Relaxed point defects in C4N4S3 (Pbcn)

Each is one defect in a periodic cell, named by the atoms that it adds and removes. Nearby atoms may have rearranged, and its site needn't be the most stable one. Unless it was free, the lattice is the bulk crystal's, which may come from another functional.

N in place of one C atom (C47N49S36, charge +1), loosely relaxed in r2SCAN+rVV10:
132
Lattice="0 0 10.7607 11.3234 0 0 0 16.7025 0" pbc="T T T"
S 4.686 2.69 1.004
S 8.431 2.69 1.012
S 0.857 2.758 0.961
S 0.998 10.969 1.007
S 4.775 10.999 1.013
S 8.544 10.983 1.01
N 0.872 7.442 1.146
N 4.639 7.487 1.095
N 8.427 7.464 1.092
N 4.758 15.861 1.1
N 8.683 15.903 1.113
N 0.985 16.046 1.108
C 4.466 0.2 1.533
C 8.291 0.209 1.548
N 0.595 4.18 1.548
N 4.412 4.166 1.495
N 8.179 4.167 1.515
C 4.968 8.514 1.535
C 8.743 8.497 1.529
N 1.266 12.451 1.496
N 5.037 12.48 1.502
N 8.812 12.464 1.498
N 0.651 0.314 1.578
C 1.194 8.485 1.553
C 0.313 1.515 2.079
C 4.125 1.47 2.071
C 7.894 1.461 2.086
C 1.552 9.754 2.081
C 5.327 9.776 2.079
C 9.096 9.759 2.075
S 0.008 4.985 2.744
S 3.802 4.973 2.683
S 7.54 4.961 2.7
S 1.889 13.238 2.691
S 9.422 13.248 2.7
S 5.659 13.274 2.694
C 3.444 1.478 3.296
C 7.218 1.453 3.312
C 10.977 1.476 3.334
C 2.225 9.76 3.309
C 6 9.776 3.307
C 9.766 9.755 3.305
C 3.05 0.219 3.822
C 10.641 0.198 3.844
C 6.36 8.514 3.849
C 10.125 8.489 3.839
C 6.86 0.189 3.853
N 3.161 4.182 3.868
N 6.926 4.154 3.886
N 10.738 4.155 3.931
C 2.579 8.496 3.854
N 2.507 12.462 3.891
N 6.28 12.481 3.886
N 10.05 12.458 3.891
N 10.348 15.84 4.225
N 2.671 15.896 4.224
N 2.896 7.464 4.288
N 6.686 7.485 4.287
N 10.449 7.451 4.255
N 6.53 15.865 4.292
S 2.902 2.705 4.367
S 6.665 2.676 4.38
S 10.474 2.685 4.414
S 2.778 10.981 4.378
S 6.551 11.001 4.373
S 10.315 10.977 4.375
N 0.966 0.848 6.438
N 8.62 0.824 6.447
S 1.004 5.69 6.398
S 4.771 5.697 6.391
S 8.547 5.685 6.393
S 0.876 14.029 6.373
S 4.648 14.049 6.392
S 8.427 14.035 6.391
N 4.718 0.862 6.482
N 0.873 9.196 6.477
N 4.641 9.205 6.467
N 8.422 9.203 6.466
N 1.259 4.206 6.885
N 5.033 4.217 6.886
N 8.836 4.206 6.881
C 1.199 8.171 6.921
C 4.969 8.179 6.911
C 8.743 8.174 6.906
N 0.613 12.553 6.872
N 4.391 12.566 6.871
N 8.165 12.558 6.887
C 0.67 16.519 6.892
C 4.413 16.533 6.93
C 8.264 16.517 6.909
C 0.328 15.255 7.44
C 1.556 6.909 7.468
C 5.326 6.919 7.458
C 9.099 6.913 7.454
C 4.083 15.262 7.467
C 7.885 15.264 7.459
S 3.795 11.737 8.05
S 1.865 3.408 8.082
S 5.657 3.42 8.075
S 9.441 3.414 8.083
S 0.003 11.75 8.061
S 7.546 11.763 8.079
C 2.225 6.906 8.696
C 5.999 6.92 8.685
C 9.769 6.918 8.682
C 3.413 15.231 8.694
C 7.214 15.269 8.687
C 10.989 15.251 8.673
C 2.585 8.168 9.24
C 6.358 8.182 9.229
C 10.132 8.18 9.224
C 6.864 16.53 9.238
N 2.468 4.202 9.286
N 6.281 4.218 9.263
N 10.057 4.215 9.275
N 3.164 12.509 9.253
N 10.716 12.545 9.258
N 6.932 12.566 9.269
C 2.995 16.455 9.277
C 10.682 16.509 9.252
N 6.541 0.85 9.694
N 2.906 9.199 9.675
N 6.685 9.209 9.669
N 10.467 9.203 9.667
S 10.423 14.022 9.734
N 2.58 0.707 9.805
N 10.432 0.824 9.762
S 2.773 5.682 9.763
S 6.552 5.698 9.753
S 10.315 5.7 9.756
S 2.892 13.981 9.751
S 6.663 14.045 9.756

N in place of one C atom (C47N49S36, charge -1), loosely relaxed in r2SCAN+rVV10:
132
Lattice="0 0 10.7607 11.3234 0 0 0 16.7025 0" pbc="T T T"
N 1.068 15.571 0.643
S 4.622 2.638 1.035
S 8.525 2.636 1.023
N 0.813 7.589 0.988
S 4.774 11.014 1.007
S 8.555 11.095 1.027
N 4.629 7.512 1.097
N 8.393 7.586 1.1
S 1.017 11.037 1.051
N 4.717 15.819 1.111
N 8.569 15.815 1.07
S 0.816 2.719 1.207
C 4.4 0.15 1.547
C 8.289 0.148 1.524
N 4.389 4.123 1.52
N 8.245 4.113 1.507
N 0.676 4.372 1.522
C 4.963 8.535 1.54
C 1.175 8.563 1.513
C 8.734 8.606 1.547
N 5.052 12.495 1.488
N 8.835 12.571 1.521
N 1.319 12.498 1.581
N 0.581 15.742 1.625
C 4.051 1.414 2.087
C 7.942 1.413 2.064
C 1.555 9.794 2.101
C 5.328 9.796 2.079
C 9.102 9.864 2.088
C 0.252 1.643 2.239
S 3.765 4.91 2.716
S 7.639 4.911 2.7
S 0.037 5.1 2.747
S 5.68 13.303 2.669
S 9.455 13.379 2.707
S 1.96 13.264 2.781
C 3.363 1.418 3.307
C 7.234 1.418 3.273
C 2.226 9.755 3.327
C 6.006 9.797 3.303
C 9.773 9.868 3.314
C 10.93 1.581 3.43
C 3.006 0.154 3.841
C 6.854 0.16 3.806
C 2.569 8.481 3.849
C 6.364 8.537 3.848
N 3.161 4.117 3.914
N 6.971 4.127 3.873
N 10.725 4.313 3.941
C 10.123 8.617 3.885
N 2.573 12.43 3.946
N 6.299 12.498 3.855
N 10.071 12.573 3.893
C 10.553 0.322 3.967
N 6.504 15.841 4.243
S 6.653 2.644 4.32
N 2.898 7.457 4.293
N 6.69 7.511 4.29
N 2.732 15.816 4.283
S 2.824 2.644 4.37
N 10.451 7.622 4.391
S 2.806 10.939 4.42
S 6.562 11.023 4.364
S 10.333 11.09 4.378
N 10.223 15.991 4.402
S 10.368 2.863 4.502
S 4.689 14.005 6.312
N 4.805 0.821 6.442
S 0.987 5.675 6.426
S 4.779 5.651 6.409
S 8.524 5.72 6.435
S 0.917 14.01 6.351
S 8.41 14.098 6.353
N 8.416 0.949 6.529
N 0.899 9.197 6.475
N 4.663 9.165 6.452
N 8.411 9.232 6.499
N 1.118 0.828 6.55
N 0.676 12.526 6.85
N 4.442 12.521 6.801
N 1.267 4.207 6.934
N 5.041 4.173 6.898
C 4.974 8.141 6.91
C 1.206 8.168 6.925
C 8.738 8.208 6.945
N 8.164 12.614 6.85
C 0.74 16.491 6.912
C 4.489 16.484 6.858
C 8.154 16.584 6.911
N 8.731 4.251 6.968
C 0.339 15.223 7.409
C 4.141 15.215 7.392
C 7.845 15.301 7.435
C 1.55 6.909 7.479
C 5.322 6.885 7.469
C 9.091 6.946 7.491
S 0.036 11.713 8.017
S 3.855 11.708 7.997
S 7.568 11.797 8.039
S 1.886 3.414 8.126
S 5.643 3.385 8.101
S 9.386 3.448 8.131
C 3.487 15.208 8.629
C 10.941 15.209 8.604
C 2.226 6.921 8.708
C 5.989 6.897 8.701
C 9.772 6.943 8.717
C 7.195 15.279 8.675
C 2.589 8.189 9.232
C 6.346 8.165 9.232
C 10.129 8.21 9.248
N 3.256 12.496 9.201
N 10.69 12.497 9.187
N 6.945 12.575 9.242
C 3.145 16.471 9.179
C 6.833 16.529 9.242
C 10.561 16.462 9.154
N 2.53 4.218 9.295
N 6.246 4.189 9.294
N 10.042 4.241 9.303
N 2.849 0.812 9.602
N 10.212 0.775 9.602
S 10.353 13.975 9.64
N 6.503 0.845 9.699
N 2.919 9.224 9.653
N 6.666 9.201 9.657
N 10.444 9.249 9.669
S 2.964 13.968 9.69
S 6.668 14.049 9.745
S 2.76 5.699 9.785
S 6.527 5.669 9.771
S 10.333 5.717 9.783

N in place of one S atom (C48N49S35, charge +1), loosely relaxed in r2SCAN+rVV10:
132
Lattice="0 0 10.7607 11.3234 0 0 0 16.7025 0" pbc="T T T"
S 8.404 2.676 0.925
S 4.582 2.669 0.966
S 0.99 10.963 0.99
S 4.768 10.998 0.998
S 8.544 10.988 0.99
N 4.642 7.475 1.096
N 8.415 7.469 1.065
N 4.77 15.846 1.068
N 8.564 15.853 1.064
N 0.956 16.012 1.099
N 0.868 7.42 1.151
N 8.17 4.151 1.44
C 4.441 0.171 1.507
C 8.236 0.188 1.479
N 4.372 4.135 1.495
C 1.184 8.47 1.546
C 4.964 8.509 1.526
C 8.731 8.5 1.504
N 1.256 12.445 1.475
N 5.037 12.477 1.487
N 8.816 12.465 1.483
C 0.67 0.329 1.578
N 1.048 2.618 1.751
N 1.009 3.836 1.807
C 7.887 1.456 2.017
C 4.092 1.432 2.06
C 1.539 9.744 2.066
C 5.319 9.773 2.066
C 9.087 9.759 2.056
C 0.33 1.548 2.237
S 7.58 4.966 2.638
S 3.803 4.951 2.701
S 9.431 13.25 2.683
S 1.867 13.252 2.663
S 5.656 13.272 2.679
S 11.244 4.872 2.768
C 3.461 1.43 3.305
C 7.261 1.456 3.269
C 9.752 9.746 3.289
C 2.211 9.758 3.295
C 5.991 9.773 3.294
C 10.906 1.443 3.413
C 6.905 0.195 3.816
N 7.005 4.162 3.849
C 2.575 8.5 3.845
C 6.352 8.51 3.834
C 10.095 8.472 3.815
C 3.105 0.17 3.853
C 10.593 0.15 3.891
N 3.198 4.141 3.897
N 10.043 12.448 3.874
N 2.482 12.467 3.864
N 6.274 12.478 3.872
N 10.694 4.106 4.013
N 10.396 7.42 4.215
N 2.904 7.472 4.283
N 6.682 7.479 4.264
N 2.758 15.849 4.288
N 10.288 15.796 4.276
N 6.578 15.87 4.256
S 2.955 2.668 4.4
S 6.749 2.69 4.357
S 2.756 10.99 4.358
S 6.54 10.999 4.362
S 10.303 10.966 4.36
S 10.333 2.667 4.52
N 8.607 0.82 6.424
N 0.962 0.88 6.394
N 4.827 0.861 6.419
S 1.002 5.7 6.394
S 4.772 5.701 6.374
S 8.543 5.698 6.385
S 8.427 14.028 6.369
S 0.868 14.08 6.387
S 4.686 14.054 6.367
N 0.854 9.209 6.472
N 4.637 9.217 6.462
N 8.413 9.209 6.462
N 1.269 4.216 6.876
N 5.048 4.221 6.859
N 8.826 4.213 6.859
C 1.188 8.184 6.914
C 4.962 8.188 6.9
C 8.738 8.182 6.904
N 0.6 12.609 6.887
N 4.406 12.581 6.86
N 8.16 12.555 6.869
C 4.498 16.545 6.877
C 8.259 16.513 6.888
C 0.652 16.571 6.883
C 5.319 6.925 7.444
C 4.132 15.288 7.427
C 7.887 15.259 7.44
C 1.55 6.924 7.46
C 9.095 6.921 7.45
C 0.314 15.317 7.455
S 3.773 11.787 8.046
S 1.886 3.417 8.07
S 5.663 3.421 8.05
S 9.432 3.416 8.059
S 7.544 11.759 8.064
S 11.311 11.811 8.083
C 3.447 15.295 8.647
C 2.219 6.921 8.69
C 5.987 6.926 8.673
C 9.766 6.922 8.679
C 7.22 15.268 8.67
C 10.981 15.324 8.69
N 6.277 4.218 9.245
C 2.575 8.183 9.235
C 6.344 8.187 9.219
C 10.13 8.183 9.221
N 3.142 12.59 9.228
C 6.863 16.531 9.21
C 3.093 16.556 9.193
C 10.634 16.588 9.237
N 2.505 4.217 9.256
N 10.041 4.212 9.253
N 6.935 12.566 9.253
N 10.706 12.622 9.273
N 2.773 0.88 9.644
N 6.535 0.854 9.655
N 10.321 0.91 9.692
S 6.537 5.698 9.737
S 10.307 5.691 9.741
N 2.899 9.212 9.673
N 6.672 9.213 9.661
N 10.461 9.21 9.659
S 6.671 14.043 9.743
S 2.879 14.069 9.711
S 2.764 5.694 9.757
S 10.443 14.097 9.768

N in place of one S atom (C48N49S35, charge -1), loosely relaxed in r2SCAN+rVV10:
132
Lattice="0 0 10.7607 11.3234 0 0 0 16.7025 0" pbc="T T T"
S 8.472 2.638 1.012
S 4.567 2.651 0.993
N 0.869 7.568 1.034
S 4.77 11.023 1.008
S 8.55 11.043 1.015
S 0.996 11.058 1.006
N 4.645 7.514 1.09
N 8.393 7.538 1.085
N 8.526 15.821 1.081
N 1.032 15.931 1.063
N 4.764 15.852 1.096
N 0.845 2.54 1.273
C 4.415 0.172 1.531
C 8.235 0.154 1.527
C 0.733 0.269 1.494
N 0.714 3.81 1.491
N 4.325 4.128 1.498
N 8.17 4.113 1.489
C 4.969 8.541 1.533
C 1.195 8.578 1.513
C 8.735 8.557 1.532
N 1.258 12.54 1.492
N 5.037 12.502 1.499
N 8.817 12.521 1.504
C 0.382 1.54 2.048
C 4.04 1.43 2.072
C 7.892 1.42 2.068
C 1.548 9.833 2.072
C 5.325 9.803 2.077
C 9.102 9.815 2.077
S 0.049 4.725 2.632
S 3.717 4.918 2.7
S 7.582 4.913 2.69
S 1.869 13.342 2.684
S 5.656 13.302 2.688
S 9.44 13.321 2.693
C 3.381 1.425 3.307
C 7.205 1.423 3.288
C 10.995 1.46 3.287
C 2.218 9.834 3.299
C 5.998 9.804 3.304
C 9.778 9.814 3.302
C 6.841 0.163 3.832
C 10.655 0.186 3.793
C 2.586 8.577 3.845
C 3.049 0.16 3.857
N 3.165 4.117 3.918
N 6.938 4.128 3.876
N 10.64 4.137 3.931
C 6.358 8.544 3.85
C 10.14 8.556 3.851
N 2.491 12.541 3.872
N 6.278 12.506 3.877
N 10.057 12.523 3.884
N 10.345 15.852 4.237
N 6.685 7.519 4.295
N 10.473 7.54 4.311
N 2.928 7.559 4.294
N 2.768 15.825 4.307
N 6.514 15.84 4.276
S 2.841 2.643 4.384
S 6.65 2.648 4.351
S 10.389 2.635 4.378
S 6.55 11.028 4.369
S 10.325 11.042 4.366
S 2.764 11.063 4.364
S 0.982 5.669 6.397
S 4.768 5.691 6.384
S 8.561 5.692 6.392
S 0.869 14.045 6.384
S 4.657 14.022 6.386
S 8.436 14.05 6.386
N 4.818 0.835 6.464
N 1.052 0.853 6.504
N 8.501 0.874 6.495
N 0.877 9.195 6.474
N 4.651 9.205 6.477
N 8.429 9.194 6.493
N 1.25 4.199 6.909
N 5.036 4.214 6.878
N 8.788 4.213 6.891
C 1.192 8.162 6.91
C 4.97 8.174 6.915
C 8.758 8.167 6.934
N 4.388 12.546 6.886
N 0.613 12.564 6.881
N 8.174 12.567 6.874
C 0.696 16.528 6.92
C 4.482 16.511 6.898
C 8.209 16.532 6.916
C 4.112 15.254 7.444
C 1.542 6.9 7.456
C 5.323 6.91 7.456
C 9.113 6.904 7.475
C 0.325 15.267 7.457
C 7.873 15.263 7.457
S 1.873 3.409 8.103
S 5.647 3.417 8.071
S 9.41 3.411 8.077
S 0.002 11.767 8.076
S 3.761 11.765 8.083
S 7.559 11.764 8.063
C 2.217 6.905 8.684
C 5.996 6.909 8.684
C 9.784 6.897 8.706
C 3.44 15.27 8.672
C 7.203 15.257 8.685
C 10.981 15.268 8.686
C 2.58 8.168 9.218
C 6.354 8.172 9.226
C 10.139 8.161 9.245
C 3.116 16.548 9.199
C 6.839 16.517 9.229
C 10.593 16.528 9.215
N 2.524 4.212 9.267
N 6.265 4.21 9.263
N 10.03 4.2 9.269
N 3.145 12.574 9.267
N 6.932 12.554 9.254
N 10.71 12.565 9.269
N 10.215 0.848 9.624
N 2.851 0.909 9.591
N 6.509 0.844 9.661
N 2.913 9.197 9.652
N 6.675 9.202 9.663
N 10.451 9.198 9.673
S 6.656 14.031 9.75
S 2.878 14.059 9.745
S 2.761 5.687 9.766
S 6.542 5.685 9.755
S 10.33 5.665 9.773
S 10.445 14.047 9.761

S in place of one C atom (C47N48S37, charge +2), loosely relaxed in r2SCAN+rVV10:
132
Lattice="0 0 10.7607 11.3234 0 0 0 16.7025 0" pbc="T T T"
N 1.207 16.142 0.513
S 4.676 2.664 0.993
S 8.412 2.707 1.009
S 1.058 10.95 0.954
S 4.831 10.989 0.983
S 8.608 11.004 1.001
S 0.723 2.402 1.112
N 0.883 7.431 1.108
N 4.646 7.471 1.084
N 8.408 7.492 1.089
N 4.752 15.828 1.102
N 8.776 15.938 1.141
N 1.326 12.431 1.436
C 4.439 0.169 1.516
N 0.53 3.92 1.531
N 4.412 4.136 1.493
N 8.149 4.181 1.505
C 1.214 8.465 1.527
C 4.985 8.495 1.524
C 8.751 8.514 1.531
N 5.088 12.462 1.48
N 8.88 12.474 1.514
C 8.319 0.226 1.556
S 0.404 16.275 1.746
C 4.092 1.44 2.045
C 7.883 1.468 2.077
C 1.573 9.734 2.056
C 5.348 9.756 2.067
C 9.122 9.769 2.084
C 0.127 1.303 2.269
S 1.925 13.232 2.636
S 11.318 4.813 2.7
S 3.777 4.956 2.662
S 7.532 4.969 2.706
S 5.686 13.268 2.68
S 9.454 13.267 2.734
C 7.203 1.45 3.304
C 3.386 1.452 3.254
C 2.215 9.746 3.299
C 5.99 9.757 3.309
C 9.766 9.756 3.325
C 10.837 1.375 3.516
C 2.97 0.199 3.77
C 6.878 0.172 3.829
N 3.119 4.158 3.834
N 10.692 4.101 3.941
N 6.924 4.152 3.888
C 2.571 8.489 3.856
C 6.343 8.498 3.861
C 10.12 8.487 3.858
N 2.497 12.453 3.861
N 6.276 12.463 3.883
N 10.044 12.45 3.929
C 10.427 0.152 4.115
N 6.586 15.825 4.24
N 2.564 15.883 4.165
S 2.83 2.686 4.319
N 2.902 7.466 4.305
N 6.674 7.476 4.31
N 10.448 7.452 4.28
S 6.651 2.673 4.372
S 2.741 10.979 4.375
S 6.517 10.989 4.389
S 10.296 10.971 4.422
S 10.388 2.678 4.544
N 10.091 15.843 4.583
N 4.808 0.879 6.275
S 4.673 14.058 6.253
S 1.032 5.713 6.372
S 4.806 5.698 6.356
S 8.572 5.722 6.383
S 0.947 14.036 6.405
S 8.342 14.038 6.429
N 1.074 0.858 6.48
N 0.891 9.233 6.47
N 4.663 9.225 6.467
N 8.443 9.241 6.487
N 8.436 0.885 6.558
C 4.511 16.558 6.743
N 4.396 12.596 6.775
N 1.262 4.239 6.885
N 5.042 4.223 6.863
N 8.797 4.249 6.898
C 1.216 8.204 6.907
C 4.984 8.192 6.9
C 8.767 8.211 6.924
N 0.647 12.571 6.905
N 8.077 12.573 6.944
C 0.746 16.532 6.919
C 8.137 16.542 6.974
C 4.172 15.307 7.324
C 5.329 6.927 7.445
C 1.563 6.941 7.456
C 9.112 6.946 7.47
C 0.371 15.273 7.457
C 7.81 15.27 7.515
S 3.794 11.815 7.989
S 1.838 3.427 8.094
S 5.611 3.408 8.071
S 9.37 3.431 8.103
S 7.491 11.762 8.144
S 11.321 11.767 8.077
C 3.555 15.342 8.578
C 10.969 15.281 8.648
C 2.199 6.94 8.702
C 5.962 6.922 8.691
C 9.748 6.938 8.715
C 7.175 15.267 8.76
C 3.292 16.632 9.106
C 2.57 8.201 9.239
C 6.329 8.179 9.241
N 3.22 12.65 9.18
N 10.678 12.585 9.246
C 10.593 16.546 9.171
N 2.421 4.234 9.3
N 6.198 4.212 9.277
N 9.973 4.232 9.304
C 10.119 8.196 9.258
N 6.906 12.57 9.349
C 6.842 16.53 9.316
N 3.07 1.002 9.503
N 10.255 0.874 9.597
N 2.912 9.231 9.663
N 6.673 9.199 9.686
N 10.461 9.223 9.689
S 3.004 14.129 9.679
S 10.388 14.06 9.719
N 6.548 0.864 9.76
S 2.702 5.704 9.793
S 6.468 5.683 9.778
S 10.253 5.701 9.803
S 6.652 14.044 9.852

S in place of one C atom (C47N48S37, charge -2), loosely relaxed in r2SCAN+rVV10:
132
Lattice="0 0 10.7607 11.3234 0 0 0 16.7025 0" pbc="T T T"
S 0.388 4.008 0.79
N 0.618 7.663 0.802
S 4.537 2.584 1.013
S 8.535 2.654 1
S 1.027 10.988 1.046
S 4.761 11.062 0.989
S 8.533 11.122 0.978
N 8.553 15.859 0.983
N 4.599 7.54 1.128
N 8.322 7.614 1.122
N 4.744 15.805 1.06
N 1.06 15.251 1.216
N 8.174 4.119 1.45
C 1.062 8.528 1.442
N 8.855 12.599 1.439
C 4.424 0.114 1.544
C 8.27 0.175 1.471
N 4.392 4.071 1.528
C 4.925 8.577 1.542
C 8.68 8.637 1.546
N 5.088 12.537 1.452
N 1.386 12.43 1.556
C 0.844 16.355 1.556
S 0.5 1.262 1.742
N 0.821 5.091 1.909
C 7.946 1.431 2.043
C 4.088 1.36 2.125
C 1.508 9.71 2.08
C 5.295 9.842 2.067
C 9.067 9.902 2.059
S 5.707 13.345 2.635
S 9.509 13.436 2.589
S 7.648 4.911 2.682
S 3.909 4.845 2.805
S 2.016 13.202 2.757
C 10.977 1.3 3.348
C 7.278 1.422 3.274
C 2.167 9.653 3.31
C 5.967 9.844 3.294
C 9.744 9.928 3.28
C 3.532 1.341 3.418
S 0.301 5.161 3.404
C 10.411 0.132 3.807
C 6.875 0.172 3.805
C 6.294 8.575 3.839
N 6.302 12.543 3.835
N 10.101 12.643 3.799
C 3.192 0.073 3.944
N 10.613 4.05 3.908
N 7.009 4.122 3.869
C 2.481 8.382 3.853
C 10.078 8.699 3.898
N 2.589 12.336 3.932
N 3.524 4.013 4.069
N 9.985 15.819 4.23
N 2.798 7.371 4.337
N 6.577 7.528 4.259
S 10.327 11.166 4.314
N 6.486 15.87 4.251
S 6.771 2.641 4.366
S 2.755 10.837 4.406
S 6.532 11.067 4.353
N 2.907 15.722 4.354
S 11.237 2.546 4.468
S 3.054 2.572 4.507
N 10.394 7.736 4.471
S 8.484 5.746 6.212
S 0.872 13.966 6.344
S 8.416 14.063 6.346
S 4.786 5.644 6.404
N 8.251 9.271 6.408
S 4.67 13.992 6.414
N 1.257 0.739 6.502
N 8.486 0.915 6.495
N 4.62 9.149 6.469
N 4.88 0.786 6.607
S 0.914 5.642 6.569
N 0.877 9.159 6.585
N 8.721 4.267 6.709
C 8.585 8.227 6.803
N 8.13 12.589 6.85
N 5.131 4.18 6.882
C 4.945 8.127 6.922
N 0.595 12.496 6.86
N 4.387 12.501 6.861
C 0.798 16.442 6.883
C 8.208 16.559 6.891
N 1.274 4.174 7.017
C 1.187 8.131 7.036
C 4.504 16.46 7.002
C 8.966 6.966 7.322
C 0.346 15.203 7.404
C 7.876 15.285 7.42
C 5.314 6.876 7.476
C 4.107 15.193 7.502
C 1.538 6.873 7.588
S 9.369 3.49 7.896
S 3.749 11.682 8.027
S 7.517 11.786 8.038
S 2.025 3.385 8.133
S 5.749 3.4 8.079
S 11.269 11.723 8.052
C 9.608 6.977 8.569
C 10.986 15.235 8.624
C 5.983 6.898 8.707
C 3.409 15.174 8.715
C 7.218 15.279 8.656
C 2.264 6.876 8.786
N 9.923 4.304 9.093
C 9.905 8.249 9.121
C 10.658 16.517 9.139
N 2.8 4.201 9.208
C 6.313 8.173 9.235
N 3.124 12.463 9.222
N 6.902 12.582 9.233
N 10.65 12.55 9.223
C 6.866 16.538 9.209
N 6.321 4.213 9.281
C 2.633 8.145 9.299
C 3.029 16.424 9.273
N 10.358 0.874 9.519
S 10.198 5.761 9.635
N 10.176 9.29 9.569
N 2.677 0.738 9.717
N 6.538 0.858 9.657
N 2.967 9.189 9.692
N 6.609 9.217 9.656
S 10.401 14.037 9.699
S 6.664 14.065 9.732
S 2.873 5.652 9.82
S 6.546 5.691 9.788
S 2.849 13.929 9.752

S in place of one C atom (C47N48S37, charge +1, atomic moments summing to 0.7 μB), loosely relaxed in r2SCAN+rVV10:
132
Lattice="0 0 10.7607 11.3234 0 0 0 16.7025 0" pbc="T T T"
N 1.109 16.18 0.474
S 4.679 2.694 1.005
S 8.422 2.724 1.002
S 1.015 10.956 0.98
S 4.788 10.998 1.004
S 8.564 11.009 1.026
S 0.727 2.419 1.1
N 0.875 7.439 1.12
N 4.637 7.486 1.097
N 8.403 7.494 1.098
N 4.761 15.861 1.112
N 8.851 15.974 1.164
C 4.444 0.2 1.525
N 0.543 3.926 1.539
N 4.418 4.167 1.509
N 8.148 4.194 1.506
C 1.2 8.476 1.538
C 4.97 8.512 1.534
C 8.738 8.519 1.537
N 1.291 12.441 1.457
N 5.059 12.477 1.492
N 8.849 12.486 1.518
C 8.368 0.253 1.573
S 0.359 16.321 1.755
C 4.092 1.471 2.053
C 7.903 1.488 2.081
C 1.559 9.746 2.065
C 5.333 9.774 2.075
C 9.107 9.776 2.085
C 0.133 1.312 2.263
S 1.922 13.233 2.644
S 0.003 4.824 2.694
S 3.786 4.975 2.684
S 7.522 4.981 2.7
S 5.684 13.272 2.681
S 9.454 13.26 2.731
C 3.379 1.478 3.26
C 7.211 1.465 3.301
C 2.227 9.759 3.295
C 6.001 9.775 3.305
C 9.78 9.762 3.313
C 10.839 1.395 3.516
C 2.946 0.225 3.759
C 6.878 0.188 3.826
C 2.581 8.5 3.85
C 10.134 8.491 3.84
N 10.704 4.115 3.939
N 3.126 4.179 3.855
N 6.918 4.16 3.882
C 6.354 8.514 3.853
N 2.52 12.458 3.856
N 6.299 12.476 3.875
N 10.077 12.46 3.915
C 10.441 0.172 4.119
N 2.528 15.906 4.137
N 6.579 15.842 4.234
S 2.829 2.704 4.332
N 2.906 7.475 4.297
N 6.679 7.487 4.297
N 10.458 7.453 4.257
S 6.655 2.682 4.37
S 2.783 10.98 4.362
S 6.555 10.998 4.372
S 10.334 10.973 4.392
S 10.401 2.694 4.543
N 10.11 15.855 4.574
N 4.806 0.852 6.284
S 4.664 14.032 6.285
S 0.987 5.707 6.404
S 4.759 5.696 6.387
S 8.527 5.717 6.402
S 0.938 14.014 6.398
S 8.357 14.025 6.425
N 1.067 0.841 6.475
N 8.457 0.866 6.533
N 0.877 9.218 6.48
N 4.647 9.213 6.475
N 8.431 9.229 6.485
N 4.388 12.564 6.8
C 4.503 16.535 6.758
N 1.235 4.223 6.896
N 5.015 4.215 6.882
N 8.779 4.236 6.893
C 1.197 8.189 6.921
C 4.965 8.181 6.913
C 8.748 8.199 6.925
N 0.64 12.547 6.892
N 8.094 12.553 6.929
C 0.742 16.514 6.911
C 8.157 16.528 6.96
C 4.159 15.285 7.339
C 0.367 15.253 7.445
C 1.545 6.927 7.469
C 5.314 6.917 7.457
C 9.092 6.933 7.47
C 7.826 15.257 7.501
S 3.784 11.8 8.02
S 1.849 3.424 8.09
S 5.618 3.412 8.078
S 9.378 3.429 8.089
S 0.001 11.75 8.071
S 7.499 11.75 8.127
C 3.535 15.321 8.592
C 10.969 15.259 8.639
C 2.215 6.924 8.698
C 5.979 6.915 8.688
C 9.76 6.926 8.699
C 7.185 15.253 8.745
C 3.264 16.61 9.122
C 2.582 8.186 9.235
C 6.347 8.173 9.235
C 10.13 8.184 9.243
N 3.204 12.629 9.21
N 10.686 12.561 9.246
C 10.592 16.524 9.161
N 2.461 4.221 9.285
N 6.236 4.208 9.271
N 10.007 4.217 9.281
N 6.91 12.547 9.333
C 6.854 16.515 9.306
N 3.035 0.974 9.528
N 10.253 0.849 9.594
N 2.913 9.217 9.664
N 6.684 9.195 9.68
N 10.467 9.211 9.676
S 10.392 14.038 9.71
S 2.99 14.117 9.692
N 6.559 0.842 9.762
S 2.757 5.697 9.766
S 6.517 5.687 9.757
S 10.297 5.694 9.766
S 6.653 14.028 9.823
